Relaxed surfaces of MgZnSe2 (R3m)

Miller indices refer to the conventional cell with roughly a = 4.1 Å, c = 20.1 Å. A slab's termination, or an adsorbate's site, needn't be the most stable one. Unless it was free, the lattice is the bulk crystal's, which may come from another functional.

A (11-20) slab (7 Mg, 14 Se and 7 Zn atoms), relaxed in r2SCAN+rVV10:
28
Lattice="7.0743 0 0 2.3581 6.7019 0 0 0 26.573" pbc="T T F"
Se 4.656 0.919 6.891
Se 2.355 4.113 7.118
Mg 9.202 6.583 7.47
Zn 4.45 3.134 7.71
Mg 3.592 0.058 9.035
Se 1.23 0.967 9.181
Zn 1.26 3.426 9.176
Se 5.964 4.188 9.264
Mg 0.057 0.057 11.247
Se 4.742 0.926 11.178
Zn 4.762 3.379 11.286
Se 2.412 4.182 11.257
Mg 3.606 0.051 13.286
Se 1.238 0.957 13.286
Zn 1.239 3.401 13.286
Se 5.955 4.173 13.286
Mg 0.057 0.057 15.326
Zn 4.762 3.379 15.287
Se 2.412 4.182 15.316
Se 4.742 0.926 15.395
Se 5.964 4.188 17.308
Se 1.23 0.967 17.392
Zn 1.26 3.426 17.397
Mg 3.592 0.058 17.538
Zn 4.45 3.134 18.863
Mg 9.202 6.583 19.103
Se 2.355 4.113 19.455
Se 4.656 0.919 19.682

A (01-18) slab (7 Mg, 14 Se and 7 Zn atoms), relaxed in r2SCAN+rVV10 with the first 12 atoms held:
28
Lattice="4.0843 0 0 0 11.5708 0 0 0 26.7143" pbc="T T F"
Zn 2.042 2.982 11.303
Se 0 4.397 11.257
Mg 2.042 8.769 11.304
Se 0 10.254 11.359
Se 2.042 1.513 13.306
Zn 0 0.099 13.351
Mg 0 5.886 13.353
Se 2.042 7.371 13.408
Mg 2.042 3.002 15.402
Zn 2.042 8.786 15.4
Se 0 10.201 15.355
Se 0 4.488 15.457
Se 0 4.724 7.003
Se 0 10.11 7.126
Mg 2.042 3.478 7.612
Zn 2.042 9.021 7.742
Mg 0 0.059 9.191
Zn 0 5.798 9.168
Se 2.042 1.588 9.266
Se 2.042 7.195 9.299
Se 2.042 7.295 17.359
Se 2.042 1.576 17.518
Zn 0 5.903 17.465
Mg 0 0.036 17.589
Zn 2.042 3.502 18.944
Mg 2.042 9.021 19.197
Se 0 4.619 19.539
Se 0 10.281 19.75
